Relaxed surfaces of BaPdPt2 (R-3m)

Miller indices refer to the conventional cell with roughly a = 5.6 Å, c = 26.7 Å. A slab's termination, or an adsorbate's site, needn't be the most stable one. Unless it was free, the lattice is the bulk crystal's, which may come from another functional.

A (0001) slab (12 Ba, 12 Pd and 24 Pt atoms), relaxed in r2SCAN:
48
Lattice="5.5453 0 0 0 9.6047 0 0 0 34.0554" pbc="T T F"
Pd 0 9.591 8.109
Ba 2.773 1.667 8.473
Ba 0 6.35 8.529
Pt 0 1.643 10.228
Pt 1.404 8.774 10.245
Pt 4.141 8.774 10.245
Pt 1.391 4.025 10.264
Pt 4.155 4.025 10.264
Pt 2.773 6.383 10.271
Ba 2.773 1.614 12.437
Pd 0 3.159 12.447
Pd 2.773 8.061 12.44
Pd 0 0.009 12.484
Pd 2.773 4.8 12.513
Ba 0 6.398 12.462
Pt 0 1.595 14.697
Pt 1.389 4.007 14.7
Pt 4.157 4.007 14.7
Pt 2.773 6.403 14.695
Pt 1.38 8.806 14.688
Pt 4.166 8.806 14.688
Ba 2.773 1.599 16.3
Ba 0 6.405 16.311
Pd 0 3.194 17.031
Pd 2.773 8.012 17.025
Ba 2.773 4.801 17.744
Ba 0 0.001 17.755
Pt 2.773 0.006 19.359
Pt 1.393 2.399 19.367
Pt 4.152 2.399 19.367
Pt 0 4.803 19.36
Pt 1.384 7.199 19.355
Pt 4.161 7.199 19.355
Pd 0 6.406 21.542
Pd 2.773 1.591 21.571
Pd 0 3.145 21.615
Ba 2.773 4.807 21.593
Pd 2.773 8.047 21.608
Ba 0 9.592 21.618
Pt 1.368 2.431 23.811
Pt 4.177 2.431 23.811
Pt 0 4.822 23.785
Pt 1.382 7.181 23.791
Pt 4.163 7.181 23.791
Pt 2.773 9.562 23.827
Ba 2.773 4.856 25.526
Ba 0 9.538 25.583
Pd 2.773 1.614 25.946

A (0001) slab (6 Ba, 6 Pd and 12 Pt atoms), relaxed in r2SCAN with the first 12 atoms held:
24
Lattice="5.5453 0 0 -2.7726 4.8024 0 0 0 33.3398" pbc="T T F"
Pd 0 3.202 12.419
Pd 0 0 12.509
Ba 2.773 1.601 12.464
Pt 0 1.6 14.7
Pt -1.387 4.002 14.7
Pt 1.387 4.002 14.7
Ba 2.773 1.601 16.312
Pd 0 3.202 17.028
Ba 0 0 17.743
Pt 2.773 0.001 19.355
Pt 1.387 2.401 19.355
Pt 4.158 2.401 19.355
Pd 0 0 8.112
Ba 2.773 1.601 8.402
Pt 0 1.619 10.254
Pt -1.37 3.993 10.254
Pt 1.37 3.993 10.254
Ba 0 0 21.576
Pd 2.773 1.601 21.563
Pd 0 3.202 21.611
Pt 2.773 0.006 23.82
Pt 1.391 2.398 23.82
Pt 4.154 2.398 23.82
Ba 0 0 25.454
